Relaxed surfaces of TaGeSi5W2 (I4mm)

Miller indices refer to the conventional cell with roughly a = 3.2 Å, c = 24.0 Å. A slab's termination, or an adsorbate's site, needn't be the most stable one. Unless it was free, the lattice is the bulk crystal's, which may come from another functional.

A (001) slab (2 Ge, 10 Si, 2 Ta and 4 W atoms), relaxed in r2SCAN with the first 8 atoms held:
18
Lattice="4.5864 0 0 0 4.5864 0 0 0 26.887" pbc="T T F"
Si 2.293 0 11.438
Si 0 2.293 11.438
Si 0 0 12.758
Si 2.293 2.293 12.758
W 2.293 0 14.04
W 0 2.293 14.04
Si 0 0 15.348
Si 2.293 2.293 15.348
Ge 0.636 0.638 7.484
Si 4.527 2.422 8.905
Si 2.421 4.526 8.904
W 2.283 2.284 10.124
W 0.007 0.008 10.211
Si 4.585 2.293 16.612
Si 2.292 4.586 16.719
Ta 0 0.001 17.977
Ta 2.291 2.291 17.981
Ge 4.584 2.294 19.287

A (001) slab (1 Ge, 5 Si, 1 Ta and 2 W atoms), relaxed in r2SCAN with the first 3 atoms held:
9
Lattice="3.243 0 0 0 3.243 0 0 0 25.4775" pbc="T T F"
Si 1.622 1.622 11.349
W 0 0 12.63
Si 1.622 1.622 13.938
Si 0 0 7.555
W 1.622 1.622 8.78
Si 0 0 10.049
Si 0 0 15.27
Ta 1.622 1.622 16.593
Ge 0 0 17.987

A (103) slab (4 Ge, 20 Si, 4 Ta and 8 W atoms), relaxed in r2SCAN with the first 12 atoms held:
36
Lattice="3.243 0 0 -1.6215 12.9365 0 0 0 25.9828" pbc="T T F"
W 0 3.752 11.466
Ta 1.622 8.059 11.464
W 0 12.48 11.508
Si 1.622 1.955 12.486
Si 0 6.188 12.454
Si 1.622 10.669 12.523
Si 0 0.121 13.492
Si 1.622 4.354 13.46
Ge 0 8.753 13.495
W 0 2.532 14.471
Ta 1.622 6.84 14.469
W 0 11.261 14.513
Ge 0.001 11.268 7.432
Si 0 2.47 7.629
Si 1.622 6.659 7.582
Ta 1.623 9.262 8.436
W 1.622 0.722 8.59
W 0.001 4.919 8.562
Si 0.001 7.406 9.371
Si 1.622 11.872 9.415
Si 1.622 3.152 9.458
Si 1.622 5.58 10.444
Si 0 1.339 10.474
Ge 0 9.999 10.462
Si 1.621 0.729 15.498
Si 0 4.946 15.488
Si 1.621 9.443 15.545
Si 1.621 3.144 16.523
Si 1.621 11.85 16.526
Ge -0.001 7.54 16.602
W 0 1.356 17.375
W 0 10.094 17.425
Ta 1.62 5.65 17.51
Si 0 12.535 18.345
Si -0.001 3.728 18.362
Si 1.621 8.356 18.458

A (110) slab (5 Ge, 25 Si, 5 Ta and 10 W atoms), relaxed in r2SCAN:
45
Lattice="4.5864 0 0 -2.2932 11.987 0 0 0 24.0727" pbc="T T F"
Ge 2.297 1.372 7.143
Si -0.002 2.961 7.396
Si -0.002 10.545 7.399
Ta 2.294 11.945 7.436
Si -0.001 5.393 7.465
Si 2.293 6.744 7.491
Si 2.294 9.234 7.502
W 2.291 4.148 7.615
W 0 7.977 7.635
Ge 0.001 1.418 9.647
Ta 2.294 0.017 9.659
Si 2.294 2.803 9.695
Si 0 9.312 9.746
Si 2.294 10.631 9.706
W 0 4.12 9.798
Si 2.293 5.4 9.762
Si 0 6.708 9.77
W 2.293 8.005 9.815
Ta 0 0.017 12.036
Ge 2.293 1.398 12.036
Si 0 2.786 12.036
W 2.293 4.091 12.036
Si 0 5.4 12.036
Si 2.293 6.701 12.036
W 0 8.021 12.036
Si 2.293 9.343 12.036
Si 0 10.65 12.036
W 0 4.12 14.275
Si 2.293 5.4 14.311
Si 0 6.708 14.303
W 2.293 8.005 14.258
Si 0 9.312 14.327
Ta 2.294 0.017 14.414
Ge 0.001 1.418 14.425
Si 2.294 2.803 14.378
Si 2.294 10.631 14.367
W 0 7.977 16.438
W 2.291 4.148 16.458
Si -0.001 5.393 16.608
Si 2.293 6.744 16.582
Si 2.294 9.234 16.571
Ta 2.294 11.945 16.637
Si -0.002 2.961 16.677
Si -0.002 10.545 16.673
Ge 2.297 1.372 16.93

A (105) slab (4 Ge, 20 Si, 4 Ta and 8 W atoms), relaxed in r2SCAN with the first 14 atoms held:
36
Lattice="3.243 0 0 -1.6215 14.4714 0 0 0 25.8893" pbc="T T F"
Si 1.622 6.8 10.984
Si 1.622 13.171 11.378
W 0 4.807 11.594
Ge 0 11.095 11.932
Si 1.622 2.838 12.219
Ta 1.622 9.021 12.487
Si 0 0.835 12.823
Si 0 6.985 13.067
W 0 13.337 13.448
Si 1.622 4.983 13.67
Si 1.622 11.354 14.065
W 0 2.99 14.28
Ge 0 9.278 14.618
Si 1.622 1.021 14.906
Si 0 4.372 7.572
W 1.622 2.494 8.209
Si 1.622 8.453 8.403
Si 0 0.555 8.671
W 0 6.559 9
Ge 0 12.905 9.239
Si 1.622 4.635 9.502
Ta 1.622 10.801 9.782
Si 0 2.663 10.145
Si 0 8.804 10.315
W 1.622 0.648 10.752
Ta 1.622 7.218 15.261
Si 1.622 13.488 15.538
Si 0 5.147 15.773
W 0 11.566 16.047
Si 1.622 3.138 16.418
Si 1.622 9.656 16.672
W 0 1.206 16.877
Ge 0 7.399 17.451
Si 0 13.762 17.465
Ta 1.622 5.307 17.838
Si 0 3.294 18.356
